Relaxed structures from a DFT study of H at the Σ11 (113)[1-10] symmetric tilt grain boundary in fcc Rh

They can include metastable forms and reference structures, such as a clean host or a free molecule. Learned potentials proposed many of the starting structures, and made any amorphous part.

A periodic cell (HRh168), relaxed in r2SCAN with the first 21 atoms held:
169
Lattice="9.4061 4.4566 0 0 8.9132 0 0 0 27.7499" pbc="T T T"
Rh 1.344 3.24 0
Rh 4.031 3.24 0
Rh 6.719 3.24 0
Rh 0 7.696 0
Rh 2.687 7.696 0
Rh 5.375 7.696 0
Rh 8.062 7.696 0
Rh 0 1.211 1.266
Rh 1.344 5.667 1.266
Rh 4.031 5.668 1.266
Rh 6.719 5.668 1.266
Rh 2.687 10.124 1.266
Rh 5.375 10.124 1.266
Rh 8.062 10.124 1.266
Rh 0 1.211 26.484
Rh 1.344 5.667 26.484
Rh 4.031 5.668 26.484
Rh 6.719 5.668 26.484
Rh 2.687 10.124 26.484
Rh 5.375 10.124 26.484
Rh 8.062 10.124 26.484
Rh 2.686 3.65 2.325
Rh 5.373 3.65 2.324
Rh 1.342 8.107 2.325
Rh 4.029 8.107 2.325
Rh 6.717 8.107 2.325
Rh 9.404 8.107 2.325
Rh 8.06 12.564 2.324
Rh 1.343 1.63 3.505
Rh -0.001 6.087 3.505
Rh 2.687 6.087 3.506
Rh 5.374 6.087 3.505
Rh 8.062 6.087 3.506
Rh 4.03 10.544 3.505
Rh 6.718 10.544 3.505
Rh 1.342 4.054 4.644
Rh 4.03 4.055 4.644
Rh 6.717 4.054 4.643
Rh 2.686 8.511 4.644
Rh 5.373 8.511 4.643
Rh 8.061 8.511 4.643
Rh 9.405 12.968 4.643
Rh 2.685 2.03 5.788
Rh 1.341 6.487 5.789
Rh 4.029 6.487 5.789
Rh 6.716 6.487 5.788
Rh 9.403 6.487 5.788
Rh 5.373 10.944 5.788
Rh 8.06 10.944 5.788
Rh 2.686 4.464 6.933
Rh 5.373 4.463 6.933
Rh 8.061 4.463 6.933
Rh 1.342 8.92 6.934
Rh 4.03 8.92 6.934
Rh 6.717 8.92 6.933
Rh 9.404 8.92 6.933
Rh 1.342 2.439 8.078
Rh 4.031 2.439 8.078
Rh -0.001 6.896 8.079
Rh 2.687 6.896 8.08
Rh 5.374 6.896 8.08
Rh 8.061 6.896 8.079
Rh 6.718 11.353 8.079
Rh 1.341 4.871 9.223
Rh 4.03 4.871 9.223
Rh 6.718 4.873 9.224
Rh 9.403 4.872 9.224
Rh 2.686 9.328 9.223
Rh 5.374 9.328 9.224
Rh 8.059 9.33 9.224
Rh 2.685 2.836 10.358
Rh 5.374 2.84 10.361
Rh 1.341 7.296 10.363
Rh 4.029 7.296 10.364
Rh 6.716 7.298 10.364
Rh 9.402 7.296 10.361
Rh 8.06 11.754 10.363
Rh 1.341 0.817 11.541
Rh 2.686 5.273 11.533
Rh 5.378 5.276 11.538
Rh 8.059 5.278 11.544
Rh 4.031 9.73 11.541
Rh 6.719 9.735 11.544
Rh 9.4 9.733 11.538
Rh 1.334 3.247 12.592
Rh 4.034 3.247 12.593
Rh 6.716 3.259 12.608
Rh 2.684 7.719 12.604
Rh 5.373 7.718 12.604
Rh 8.059 7.716 12.608
Rh 9.402 12.175 12.604
Rh 1.317 5.698 13.859
Rh 4.05 5.698 13.859
Rh 6.717 5.686 13.873
Rh 9.401 5.683 13.87
Rh 2.683 10.134 13.869
Rh 5.371 10.14 13.87
Rh 8.056 10.143 13.873
H 2.681 4.564 14.458
Rh 1.324 3.236 15.141
Rh 4.043 3.237 15.141
Rh 6.717 3.259 15.141
Rh 2.684 7.727 15.143
Rh 5.371 7.715 15.142
Rh 8.056 7.716 15.141
Rh 9.403 12.172 15.142
Rh 1.34 0.818 16.206
Rh 2.686 5.287 16.242
Rh 5.386 5.278 16.211
Rh 8.062 5.278 16.201
Rh 4.031 9.731 16.206
Rh 6.716 9.734 16.201
Rh 9.392 9.734 16.211
Rh 2.685 2.833 17.392
Rh 5.375 2.839 17.387
Rh 1.339 7.297 17.384
Rh 4.031 7.297 17.384
Rh 6.716 7.297 17.384
Rh 9.401 7.296 17.387
Rh 8.06 11.754 17.384
Rh 1.34 4.868 18.527
Rh 4.031 4.869 18.527
Rh 6.718 4.87 18.526
Rh 9.403 4.87 18.525
Rh 2.685 9.326 18.525
Rh 5.374 9.327 18.525
Rh 8.059 9.327 18.526
Rh 1.341 2.439 19.67
Rh 4.031 2.439 19.67
Rh 2.686 6.896 19.67
Rh 5.374 6.897 19.67
Rh 8.06 6.897 19.671
Rh 6.719 11.354 19.671
Rh 9.405 11.354 19.67
Rh 2.686 4.463 20.817
Rh 5.373 4.463 20.816
Rh 8.061 4.463 20.816
Rh 1.342 8.92 20.815
Rh 4.029 8.92 20.815
Rh 6.717 8.92 20.816
Rh 9.404 8.92 20.816
Rh 2.685 2.029 21.961
Rh 1.341 6.487 21.961
Rh 4.029 6.487 21.961
Rh 6.716 6.486 21.962
Rh 9.403 6.486 21.961
Rh 5.372 10.943 21.961
Rh 8.06 10.943 21.961
Rh 1.342 4.056 23.106
Rh 4.03 4.056 23.106
Rh 6.718 4.056 23.107
Rh 2.686 8.513 23.106
Rh 5.373 8.512 23.106
Rh 8.06 8.512 23.107
Rh 9.405 12.969 23.106
Rh 1.342 1.63 24.245
Rh 2.686 6.087 24.245
Rh 5.373 6.087 24.245
Rh 8.061 6.087 24.245
Rh 4.03 10.543 24.245
Rh 6.718 10.543 24.245
Rh 9.405 10.543 24.245
Rh 2.685 3.649 25.426
Rh 5.373 3.649 25.426
Rh 1.342 8.106 25.426
Rh 4.029 8.106 25.426
Rh 6.716 8.106 25.426
Rh 9.404 8.106 25.426
Rh 8.06 12.562 25.426

A periodic cell (HRh168), relaxed in r2SCAN with the first 21 atoms held:
169
Lattice="9.4061 4.4566 0 0 8.9132 0 0 0 27.7499" pbc="T T T"
Rh 1.344 3.24 0
Rh 4.031 3.24 0
Rh 6.719 3.24 0
Rh 0 7.696 0
Rh 2.687 7.696 0
Rh 5.375 7.696 0
Rh 8.062 7.696 0
Rh 0 1.211 1.266
Rh 1.344 5.667 1.266
Rh 4.031 5.668 1.266
Rh 6.719 5.668 1.266
Rh 2.687 10.124 1.266
Rh 5.375 10.124 1.266
Rh 8.062 10.124 1.266
Rh 0 1.211 26.484
Rh 1.344 5.667 26.484
Rh 4.031 5.668 26.484
Rh 6.719 5.668 26.484
Rh 2.687 10.124 26.484
Rh 5.375 10.124 26.484
Rh 8.062 10.124 26.484
Rh 2.686 3.65 2.325
Rh 5.373 3.65 2.324
Rh 1.342 8.107 2.324
Rh 4.029 8.107 2.324
Rh 6.717 8.107 2.324
Rh 9.404 8.107 2.324
Rh 8.06 12.563 2.324
Rh 1.343 1.63 3.505
Rh -0.001 6.086 3.505
Rh 2.687 6.087 3.505
Rh 5.374 6.086 3.505
Rh 8.061 6.086 3.505
Rh 4.03 10.543 3.505
Rh 6.718 10.543 3.505
Rh 1.343 4.054 4.643
Rh 4.03 4.054 4.643
Rh 6.717 4.053 4.642
Rh 2.686 8.51 4.643
Rh 5.373 8.51 4.643
Rh 8.061 8.51 4.643
Rh 9.405 12.967 4.643
Rh 2.685 2.029 5.788
Rh 1.342 6.486 5.788
Rh 4.029 6.486 5.788
Rh 6.716 6.486 5.787
Rh 9.404 6.486 5.787
Rh 5.373 10.943 5.787
Rh 8.061 10.943 5.787
Rh 2.686 4.462 6.934
Rh 5.373 4.462 6.933
Rh 8.061 4.462 6.932
Rh 1.342 8.918 6.933
Rh 4.029 8.918 6.933
Rh 6.717 8.919 6.932
Rh 9.405 8.919 6.933
Rh 1.342 2.438 8.079
Rh 4.031 2.438 8.079
Rh 0 6.895 8.079
Rh 2.687 6.894 8.079
Rh 5.374 6.895 8.079
Rh 8.059 6.895 8.075
Rh 6.72 11.351 8.075
Rh 1.341 4.87 9.225
Rh 4.03 4.87 9.225
Rh 6.718 4.871 9.223
Rh 9.403 4.87 9.222
Rh 2.686 9.325 9.222
Rh 5.374 9.327 9.222
Rh 8.06 9.328 9.223
Rh 2.685 2.836 10.355
Rh 5.378 2.837 10.356
Rh 1.341 7.294 10.363
Rh 4.03 7.294 10.363
Rh 6.716 7.295 10.362
Rh 9.398 7.294 10.356
Rh 8.061 11.751 10.362
Rh 1.339 0.813 11.536
Rh 2.686 5.28 11.542
Rh 5.379 5.278 11.54
Rh 8.062 5.274 11.545
Rh 4.032 9.726 11.536
Rh 6.716 9.731 11.545
Rh 9.399 9.734 11.54
Rh 1.313 3.258 12.585
Rh 4.057 3.259 12.585
Rh 6.721 3.256 12.607
Rh 2.685 7.712 12.604
Rh 5.373 7.713 12.607
Rh 8.055 7.713 12.607
Rh 9.403 12.17 12.607
H 2.683 3.136 13.876
Rh 1.334 5.699 13.874
Rh 4.033 5.699 13.873
Rh 6.713 5.682 13.873
Rh 9.394 5.676 13.873
Rh 2.684 10.084 13.873
Rh 5.379 10.133 13.874
Rh 8.06 10.138 13.873
Rh 6.72 3.256 15.143
Rh 2.684 7.712 15.146
Rh 5.372 7.713 15.143
Rh 8.054 7.713 15.143
Rh 9.402 12.17 15.143
Rh 1.312 3.259 15.165
Rh 4.056 3.259 15.165
Rh 1.339 0.814 16.212
Rh 2.686 5.281 16.206
Rh 5.379 5.279 16.208
Rh 8.062 5.276 16.203
Rh 4.032 9.727 16.212
Rh 6.716 9.732 16.203
Rh 9.399 9.736 16.208
Rh 2.685 2.836 17.394
Rh 5.378 2.837 17.393
Rh 1.34 7.294 17.386
Rh 4.03 7.294 17.386
Rh 6.716 7.295 17.386
Rh 9.398 7.294 17.393
Rh 8.06 11.752 17.386
Rh 1.341 4.869 18.525
Rh 4.03 4.869 18.525
Rh 6.718 4.87 18.527
Rh 9.403 4.869 18.527
Rh 2.686 9.324 18.527
Rh 5.374 9.325 18.527
Rh 8.059 9.327 18.527
Rh 1.342 2.438 19.671
Rh 4.031 2.438 19.671
Rh -0.001 6.896 19.67
Rh 2.686 6.895 19.67
Rh 5.373 6.896 19.67
Rh 8.059 6.896 19.674
Rh 6.72 11.352 19.674
Rh 2.686 4.462 20.816
Rh 5.373 4.462 20.816
Rh 8.06 4.462 20.817
Rh 1.342 8.919 20.817
Rh 4.029 8.918 20.817
Rh 6.717 8.919 20.817
Rh 9.404 8.919 20.816
Rh 2.685 2.029 21.961
Rh 1.341 6.486 21.962
Rh 4.028 6.486 21.962
Rh 6.715 6.485 21.963
Rh 9.403 6.486 21.962
Rh 5.372 10.942 21.962
Rh 8.06 10.942 21.963
Rh 1.342 4.055 23.106
Rh 4.029 4.055 23.106
Rh 6.717 4.055 23.107
Rh 2.686 8.512 23.106
Rh 5.373 8.512 23.107
Rh 8.061 8.511 23.107
Rh 9.405 12.968 23.107
Rh 1.342 1.63 24.245
Rh 2.686 6.086 24.245
Rh 5.373 6.086 24.245
Rh 8.061 6.086 24.246
Rh 4.03 10.543 24.245
Rh 6.718 10.543 24.246
Rh 9.405 10.543 24.245
Rh 2.685 3.649 25.426
Rh 5.372 3.649 25.426
Rh 1.341 8.106 25.426
Rh 4.029 8.106 25.426
Rh 6.716 8.105 25.426
Rh 9.404 8.106 25.426
Rh 8.06 12.562 25.426

A periodic cell (HRh168), relaxed in r2SCAN with the first 21 atoms held:
169
Lattice="9.4061 4.4566 0 0 8.9132 0 0 0 27.7499" pbc="T T T"
Rh 1.344 3.24 0
Rh 4.031 3.24 0
Rh 6.719 3.24 0
Rh 0 7.696 0
Rh 2.687 7.696 0
Rh 5.375 7.696 0
Rh 8.062 7.696 0
Rh 0 1.211 1.266
Rh 1.344 5.667 1.266
Rh 4.031 5.668 1.266
Rh 6.719 5.668 1.266
Rh 2.687 10.124 1.266
Rh 5.375 10.124 1.266
Rh 8.062 10.124 1.266
Rh 0 1.211 26.484
Rh 1.344 5.667 26.484
Rh 4.031 5.668 26.484
Rh 6.719 5.668 26.484
Rh 2.687 10.124 26.484
Rh 5.375 10.124 26.484
Rh 8.062 10.124 26.484
Rh 2.686 3.65 2.325
Rh 5.373 3.65 2.325
Rh 1.342 8.106 2.324
Rh 4.029 8.107 2.324
Rh 6.717 8.107 2.325
Rh 9.404 8.107 2.324
Rh 8.06 12.563 2.324
Rh 1.343 1.629 3.505
Rh -0.001 6.086 3.505
Rh 2.687 6.086 3.505
Rh 5.374 6.086 3.505
Rh 8.061 6.086 3.505
Rh 4.03 10.543 3.505
Rh 6.718 10.543 3.505
Rh 1.343 4.053 4.643
Rh 4.03 4.053 4.643
Rh 6.717 4.053 4.643
Rh 2.686 8.51 4.643
Rh 5.373 8.51 4.643
Rh 8.061 8.51 4.643
Rh 9.404 12.967 4.643
Rh 2.685 2.029 5.788
Rh 1.341 6.486 5.788
Rh 4.029 6.486 5.788
Rh 6.716 6.486 5.788
Rh 9.403 6.486 5.788
Rh 5.372 10.943 5.788
Rh 8.06 10.942 5.788
Rh -0.001 4.462 6.932
Rh 2.686 4.462 6.933
Rh 5.373 4.462 6.934
Rh 8.06 4.462 6.933
Rh 1.341 8.918 6.932
Rh 4.029 8.918 6.933
Rh 6.717 8.918 6.933
Rh 1.343 2.438 8.078
Rh 4.03 2.438 8.078
Rh -0.001 6.894 8.078
Rh 2.687 6.894 8.079
Rh 5.374 6.894 8.079
Rh 8.062 6.894 8.079
Rh 6.718 11.351 8.079
Rh 1.342 4.87 9.224
Rh 4.029 4.87 9.224
Rh 6.717 4.87 9.224
Rh 9.404 4.87 9.224
Rh 2.684 9.326 9.221
Rh 5.373 9.326 9.222
Rh 8.062 9.326 9.221
Rh 2.683 2.837 10.361
Rh 5.372 2.837 10.361
Rh 1.341 7.294 10.362
Rh 4.028 7.293 10.362
Rh 6.717 7.293 10.362
Rh 9.404 7.294 10.362
Rh 8.061 11.75 10.361
Rh 1.341 0.817 11.542
Rh 0 5.273 11.542
Rh 2.685 5.273 11.543
Rh 5.373 5.272 11.544
Rh 8.061 5.273 11.544
Rh 4.025 9.729 11.535
Rh 6.721 9.729 11.536
Rh 1.339 3.256 12.605
Rh 4.024 3.256 12.596
Rh 6.72 3.256 12.596
Rh 2.683 7.711 12.604
Rh 5.372 7.712 12.602
Rh 8.061 7.711 12.604
Rh 9.404 12.17 12.605
Rh 5.371 10.113 13.822
Rh 1.341 5.683 13.871
Rh 4.026 5.689 13.869
Rh 6.715 5.688 13.869
Rh 9.401 5.684 13.871
Rh 2.671 10.136 13.862
Rh 8.071 10.136 13.863
Rh 1.337 3.257 15.139
Rh 4.002 3.286 15.127
Rh 6.741 3.287 15.128
Rh 0 7.714 15.139
Rh 2.682 7.713 15.136
Rh 5.371 7.7 15.138
Rh 8.06 7.713 15.136
H 5.374 10.899 15.512
Rh 1.339 0.822 16.2
Rh 0.001 5.278 16.2
Rh 2.683 5.279 16.205
Rh 5.373 5.287 16.207
Rh 8.064 5.279 16.205
Rh 4.004 9.714 16.218
Rh 6.742 9.714 16.219
Rh 2.674 2.844 17.389
Rh 5.373 2.854 17.409
Rh 1.342 7.298 17.383
Rh 4.028 7.296 17.385
Rh 6.717 7.296 17.385
Rh 9.403 7.298 17.383
Rh 8.072 11.757 17.389
Rh 1.341 4.874 18.526
Rh 4.026 4.873 18.525
Rh 6.719 4.873 18.525
Rh 9.405 4.874 18.526
Rh 2.683 9.329 18.527
Rh 5.373 9.323 18.536
Rh 8.062 9.329 18.527
Rh 1.341 2.442 19.672
Rh 4.029 2.44 19.671
Rh 0.001 6.899 19.672
Rh 2.686 6.898 19.671
Rh 5.374 6.896 19.67
Rh 8.062 6.898 19.671
Rh 6.719 11.353 19.671
Rh 2.686 4.465 20.817
Rh 5.373 4.465 20.816
Rh 8.061 4.465 20.817
Rh 1.341 8.922 20.816
Rh 4.028 8.92 20.818
Rh 6.718 8.92 20.817
Rh 9.405 8.922 20.816
Rh 2.685 2.031 21.962
Rh 1.341 6.488 21.962
Rh 4.029 6.488 21.962
Rh 6.716 6.488 21.962
Rh 9.404 6.488 21.962
Rh 5.372 10.944 21.962
Rh 8.06 10.945 21.962
Rh 1.343 4.057 23.107
Rh 4.03 4.057 23.106
Rh 6.717 4.057 23.106
Rh 2.685 8.513 23.106
Rh 5.373 8.513 23.106
Rh 8.061 8.513 23.106
Rh 9.404 12.97 23.107
Rh 1.342 1.631 24.245
Rh -0.001 6.087 24.246
Rh 2.686 6.088 24.245
Rh 5.374 6.088 24.245
Rh 8.061 6.088 24.245
Rh 4.03 10.544 24.245
Rh 6.717 10.544 24.245
Rh 2.686 3.649 25.426
Rh 5.373 3.65 25.426
Rh 1.341 8.106 25.426
Rh 4.029 8.106 25.426
Rh 6.716 8.106 25.426
Rh 9.404 8.106 25.426
Rh 8.06 12.563 25.426

A periodic cell (HRh168), relaxed in r2SCAN with the first 21 atoms held:
169
Lattice="9.4061 4.4566 0 0 8.9132 0 0 0 27.7499" pbc="T T T"
Rh 1.344 3.24 0
Rh 4.031 3.24 0
Rh 6.719 3.24 0
Rh 0 7.696 0
Rh 2.687 7.696 0
Rh 5.375 7.696 0
Rh 8.062 7.696 0
Rh 0 1.211 1.266
Rh 1.344 5.667 1.266
Rh 4.031 5.668 1.266
Rh 6.719 5.668 1.266
Rh 2.687 10.124 1.266
Rh 5.375 10.124 1.266
Rh 8.062 10.124 1.266
Rh 0 1.211 26.484
Rh 1.344 5.667 26.484
Rh 4.031 5.668 26.484
Rh 6.719 5.668 26.484
Rh 2.687 10.124 26.484
Rh 5.375 10.124 26.484
Rh 8.062 10.124 26.484
Rh 2.686 3.65 2.325
Rh 5.374 3.65 2.324
Rh 1.342 8.106 2.324
Rh 4.029 8.107 2.324
Rh 6.716 8.106 2.324
Rh 9.404 8.106 2.324
Rh 8.061 12.563 2.324
Rh 1.343 1.628 3.506
Rh 0 6.086 3.505
Rh 2.687 6.086 3.506
Rh 5.374 6.086 3.505
Rh 8.062 6.086 3.506
Rh 4.031 10.542 3.505
Rh 6.718 10.542 3.505
Rh 1.343 4.052 4.642
Rh 4.031 4.053 4.642
Rh 6.718 4.053 4.643
Rh -0.001 8.509 4.643
Rh 2.686 8.509 4.644
Rh 5.374 8.51 4.643
Rh 8.061 8.509 4.642
Rh 2.687 2.027 5.787
Rh 1.342 6.484 5.788
Rh 4.03 6.485 5.788
Rh 6.716 6.485 5.788
Rh 9.403 6.484 5.787
Rh 5.374 10.942 5.788
Rh 8.06 10.942 5.787
Rh 2.69 4.457 6.93
Rh 5.375 4.46 6.933
Rh 8.06 4.46 6.933
Rh 1.343 8.915 6.933
Rh 4.031 8.917 6.933
Rh 6.716 8.917 6.933
Rh 9.402 8.914 6.93
Rh 1.344 2.427 8.071
Rh 4.032 2.435 8.079
Rh 2.691 6.894 8.08
Rh 5.375 6.894 8.08
Rh 8.061 6.892 8.079
Rh 6.718 11.351 8.08
Rh 9.402 11.351 8.08
Rh 1.343 4.885 9.188
Rh 4.042 4.87 9.221
Rh 6.719 4.867 9.228
Rh 9.404 4.865 9.225
Rh 2.687 9.321 9.225
Rh 5.373 9.324 9.228
Rh 8.049 9.327 9.221
Rh 2.711 2.812 10.362
Rh 5.377 2.834 10.368
Rh 1.342 7.301 10.367
Rh 4.031 7.291 10.367
Rh 6.713 7.291 10.368
Rh 9.38 7.269 10.362
Rh 8.059 11.748 10.367
H 1.343 4.105 10.901
Rh 1.343 0.8 11.552
Rh 2.715 5.291 11.568
Rh 5.379 5.267 11.551
Rh 8.06 5.268 11.553
Rh 4.032 9.725 11.553
Rh 6.714 9.723 11.551
Rh 9.378 9.748 11.568
Rh 1.342 3.225 12.647
Rh 4.043 3.246 12.621
Rh 6.718 3.25 12.613
Rh 2.687 7.712 12.616
Rh 5.371 7.707 12.613
Rh 8.046 7.703 12.621
Rh 9.403 12.169 12.616
Rh 1.341 5.688 13.894
Rh 4.029 5.678 13.882
Rh 6.716 5.676 13.88
Rh 9.402 5.677 13.881
Rh 2.686 10.133 13.881
Rh 5.372 10.133 13.88
Rh 8.058 10.134 13.882
Rh 4.029 3.252 15.149
Rh 6.716 3.251 15.145
Rh 2.685 7.712 15.147
Rh 5.372 7.708 15.145
Rh 8.059 7.709 15.149
Rh 9.403 12.169 15.147
Rh 1.341 3.258 15.16
Rh 1.343 0.815 16.209
Rh 2.689 5.273 16.208
Rh 5.376 5.271 16.206
Rh 8.061 5.271 16.206
Rh 4.031 9.728 16.206
Rh 6.716 9.728 16.206
Rh 9.404 9.729 16.208
Rh 2.688 2.833 17.389
Rh 5.375 2.835 17.387
Rh 1.342 7.291 17.387
Rh 4.03 7.291 17.387
Rh 6.716 7.291 17.387
Rh 9.403 7.29 17.389
Rh 8.06 11.748 17.387
Rh 1.343 4.866 18.526
Rh 4.031 4.867 18.526
Rh 6.718 4.867 18.527
Rh 9.405 4.866 18.527
Rh 2.687 9.323 18.527
Rh 5.373 9.323 18.527
Rh 8.06 9.323 18.527
Rh 1.343 2.436 19.672
Rh 4.031 2.436 19.672
Rh 0 6.893 19.67
Rh 2.687 6.893 19.67
Rh 5.374 6.893 19.671
Rh 8.062 6.893 19.672
Rh 6.718 11.35 19.671
Rh 2.686 4.46 20.816
Rh 5.374 4.46 20.817
Rh 8.061 4.46 20.816
Rh 1.343 8.916 20.816
Rh 4.03 8.916 20.816
Rh 6.717 8.916 20.817
Rh 9.405 8.916 20.816
Rh 2.686 2.027 21.962
Rh 1.342 6.484 21.962
Rh 4.029 6.484 21.962
Rh 6.716 6.484 21.962
Rh 9.404 6.484 21.962
Rh 5.373 10.94 21.962
Rh 8.06 10.94 21.962
Rh 1.343 4.053 23.106
Rh 4.03 4.054 23.106
Rh 6.718 4.053 23.106
Rh 2.686 8.51 23.106
Rh 5.373 8.51 23.106
Rh 8.061 8.51 23.106
Rh 9.405 12.967 23.106
Rh 1.343 1.629 24.245
Rh 2.686 6.085 24.245
Rh 5.374 6.085 24.245
Rh 8.062 6.085 24.245
Rh 4.03 10.542 24.246
Rh 6.718 10.542 24.245
Rh 9.405 10.542 24.245
Rh 2.686 3.648 25.426
Rh 5.373 3.649 25.426
Rh 1.342 8.105 25.426
Rh 4.029 8.105 25.426
Rh 6.716 8.105 25.426
Rh 9.404 8.105 25.426
Rh 8.06 12.562 25.426

A periodic cell (HRh168), relaxed in r2SCAN with the first 21 atoms held:
169
Lattice="9.4061 4.4566 0 0 8.9132 0 0 0 27.7499" pbc="T T T"
Rh 1.344 3.24 0
Rh 4.031 3.24 0
Rh 6.719 3.24 0
Rh 0 7.696 0
Rh 2.687 7.696 0
Rh 5.375 7.696 0
Rh 8.062 7.696 0
Rh 0 1.211 1.266
Rh 1.344 5.667 1.266
Rh 4.031 5.668 1.266
Rh 6.719 5.668 1.266
Rh 2.687 10.124 1.266
Rh 5.375 10.124 1.266
Rh 8.062 10.124 1.266
Rh 0 1.211 26.484
Rh 1.344 5.667 26.484
Rh 4.031 5.668 26.484
Rh 6.719 5.668 26.484
Rh 2.687 10.124 26.484
Rh 5.375 10.124 26.484
Rh 8.062 10.124 26.484
Rh 2.686 3.651 2.324
Rh 5.373 3.651 2.323
Rh 1.342 8.107 2.324
Rh 4.029 8.108 2.324
Rh 6.717 8.107 2.323
Rh 9.405 8.108 2.324
Rh 8.06 12.564 2.324
Rh 1.343 1.631 3.505
Rh -0.001 6.088 3.505
Rh 2.687 6.088 3.505
Rh 5.374 6.088 3.504
Rh 8.062 6.088 3.505
Rh 4.03 10.545 3.505
Rh 6.718 10.545 3.504
Rh 1.343 4.056 4.642
Rh 4.03 4.056 4.642
Rh 6.716 4.056 4.64
Rh 2.687 8.513 4.642
Rh 5.375 8.513 4.641
Rh 8.062 8.513 4.642
Rh 9.404 12.969 4.642
Rh 2.685 2.033 5.787
Rh 1.341 6.489 5.786
Rh 4.029 6.49 5.787
Rh 6.717 6.49 5.787
Rh 9.404 6.49 5.787
Rh 5.372 10.947 5.787
Rh 8.06 10.946 5.787
Rh 2.686 4.466 6.932
Rh 5.373 4.466 6.932
Rh 8.059 4.466 6.93
Rh 1.342 8.921 6.929
Rh 4.031 8.922 6.93
Rh 6.718 8.923 6.932
Rh 9.405 8.922 6.932
Rh 1.343 2.441 8.077
Rh 4.032 2.444 8.078
Rh 2.688 6.897 8.075
Rh 5.375 6.902 8.077
Rh 8.061 6.901 8.078
Rh 6.718 11.358 8.077
Rh 9.405 11.353 8.075
Rh 1.342 4.873 9.22
Rh 4.033 4.877 9.222
Rh 6.715 4.877 9.221
Rh 9.396 4.873 9.211
Rh 2.694 9.33 9.211
Rh 5.376 9.334 9.221
Rh 8.057 9.333 9.222
Rh 2.691 2.846 10.361
Rh 5.374 2.845 10.365
Rh 1.342 7.291 10.356
Rh 4.031 7.302 10.362
Rh 6.715 7.301 10.365
Rh 9.399 7.303 10.361
Rh 8.059 11.758 10.362
Rh 1.343 0.787 11.462
Rh 2.697 5.288 11.535
Rh 5.375 5.281 11.544
Rh 8.052 5.279 11.539
Rh 4.04 9.736 11.539
Rh 6.716 9.738 11.544
Rh 9.394 9.745 11.535
Rh 4.033 3.263 12.61
Rh 6.718 3.262 12.611
Rh 1.341 3.35 12.6
Rh 2.687 7.711 12.607
Rh 5.37 7.719 12.611
Rh 8.055 7.719 12.611
Rh 9.401 12.168 12.607
H 1.34 1.603 13.02
Rh 9.317 5.642 13.931
Rh 1.34 5.703 13.877
Rh 4.025 5.685 13.877
Rh 6.696 5.687 13.875
Rh 2.768 10.099 13.931
Rh 5.39 10.143 13.875
Rh 8.06 10.142 13.877
Rh 1.34 3.252 15.147
Rh 4.035 3.258 15.146
Rh 6.717 3.257 15.146
Rh 2.687 7.706 15.149
Rh 5.37 7.713 15.146
Rh 8.052 7.715 15.146
Rh 9.399 12.163 15.149
Rh 1.342 0.811 16.217
Rh 2.685 5.268 16.203
Rh 5.372 5.276 16.208
Rh 8.053 5.272 16.228
Rh 4.038 9.729 16.227
Rh 6.719 9.733 16.208
Rh 9.405 9.725 16.203
Rh 2.684 2.836 17.386
Rh 5.373 2.839 17.389
Rh 1.341 7.289 17.387
Rh 4.029 7.29 17.39
Rh 6.715 7.295 17.389
Rh 9.404 7.292 17.387
Rh 8.06 11.747 17.39
Rh 1.342 4.867 18.526
Rh 4.029 4.867 18.527
Rh 6.714 4.868 18.531
Rh 9.403 4.866 18.531
Rh 2.687 9.323 18.531
Rh 5.376 9.324 18.531
Rh 8.061 9.324 18.527
Rh 1.343 2.437 19.671
Rh 4.03 2.438 19.672
Rh -0.001 6.893 19.672
Rh 2.686 6.893 19.672
Rh 5.373 6.894 19.673
Rh 8.061 6.894 19.672
Rh 6.718 11.35 19.673
Rh 2.685 4.461 20.817
Rh 5.371 4.46 20.819
Rh 8.059 4.46 20.819
Rh 1.342 8.918 20.817
Rh 4.03 8.917 20.818
Rh 6.718 8.917 20.819
Rh 9.405 8.918 20.817
Rh 2.685 2.028 21.962
Rh 1.341 6.485 21.962
Rh 4.028 6.484 21.963
Rh 6.716 6.484 21.963
Rh 9.404 6.484 21.962
Rh 5.372 10.941 21.963
Rh 8.06 10.941 21.963
Rh 1.342 4.054 23.106
Rh 4.029 4.054 23.108
Rh 6.717 4.054 23.107
Rh 2.686 8.511 23.107
Rh 5.373 8.51 23.108
Rh 8.061 8.511 23.108
Rh 9.404 12.967 23.107
Rh 1.342 1.629 24.245
Rh 2.686 6.086 24.246
Rh 5.374 6.085 24.246
Rh 8.061 6.086 24.246
Rh 4.03 10.542 24.246
Rh 6.717 10.542 24.246
Rh 9.405 10.543 24.246
Rh 2.685 3.649 25.426
Rh 5.373 3.649 25.427
Rh 1.341 8.105 25.426
Rh 4.029 8.105 25.427
Rh 6.717 8.105 25.426
Rh 9.404 8.105 25.426
Rh 8.06 12.562 25.427
